Relaxed crystal structures

Mo16Ru48N (P3m1), no spin, relaxed in r2SCAN:
{"group": "P3m1", "cell": {"a": 10.948, "c": 8.717}, "sites": [["N", "1a", 0, 0, 0.3806], ["Mo", "3d", 0.0844, 0.9156, -0.0018], ["Mo", "3d", 0.5837, 0.4163, 0.0002], ["Mo", "3d", 0.833, 0.167, -0.0029], ["Mo", "1b", "1/3", "2/3", 0], ["Mo", "6e", 0.0831, 0.4173, 0], ["Ru", "3d", 0.0898, 0.9102, 0.5028], ["Ru", "3d", 0.5833, 0.4167, 0.4991], ["Ru", "3d", 0.831, 0.169, 0.5022], ["Ru", "1b", "1/3", "2/3", 0.5008], ["Ru", "6e", 0.0837, 0.4151, 0.4993], ["Ru", "3d", 0.9115, 0.0885, 0.2498], ["Ru", "3d", 0.4166, 0.5834, 0.2567], ["Ru", "3d", 0.1695, 0.8305, 0.2506], ["Ru", "1c", "2/3", "1/3", 0.2548], ["Ru", "6e", 0.9162, 0.5839, 0.2559], ["Ru", "3d", 0.9161, 0.0839, 0.7454], ["Ru", "3d", 0.417, 0.583, 0.7433], ["Ru", "3d", 0.1679, 0.8321, 0.7483], ["Ru", "1c", "2/3", "1/3", 0.7434], ["Ru", "6e", 0.9165, 0.5824, 0.7446]]}

Mo16Ru48O (P3m1), no spin, relaxed in r2SCAN:
{"group": "P3m1", "cell": {"a": 10.971, "c": 8.699}, "sites": [["O", "1a", 0, 0, 0.4179], ["Mo", "3d", 0.0843, 0.9157, -0.0007], ["Mo", "3d", 0.5837, 0.4163, 0.0001], ["Mo", "3d", 0.8333, 0.1667, -0.0011], ["Mo", "1b", "1/3", "2/3", 0.0011], ["Mo", "6e", 0.0828, 0.4172, 0.0007], ["Ru", "3d", 0.0951, 0.9049, 0.5036], ["Ru", "3d", 0.583, 0.417, 0.4992], ["Ru", "3d", 0.8308, 0.1692, 0.5021], ["Ru", "1b", "1/3", "2/3", 0.5014], ["Ru", "6e", 0.0837, 0.4163, 0.5003], ["Ru", "3d", 0.9115, 0.0885, 0.2474], ["Ru", "3d", 0.4166, 0.5834, 0.2567], ["Ru", "3d", 0.1694, 0.8306, 0.2498], ["Ru", "1c", "2/3", "1/3", 0.2559], ["Ru", "6e", 0.9164, 0.5835, 0.2554], ["Ru", "3d", 0.9163, 0.0837, 0.7435], ["Ru", "3d", 0.4166, 0.5834, 0.7447], ["Ru", "3d", 0.1682, 0.8318, 0.748], ["Ru", "1c", "2/3", "1/3", 0.743], ["Ru", "6e", 0.9165, 0.5823, 0.7451]]}

MoRu3 (P-6m2), relaxed in revTPSS:
{"group": "P-6m2", "cell": {"a": 2.718, "c": 8.678}, "sites": [["Mo", "1a", 0, 0, 0], ["Ru", "1b", 0, 0, 0.5], ["Ru", "2h", "1/3", "2/3", 0.2557]]}
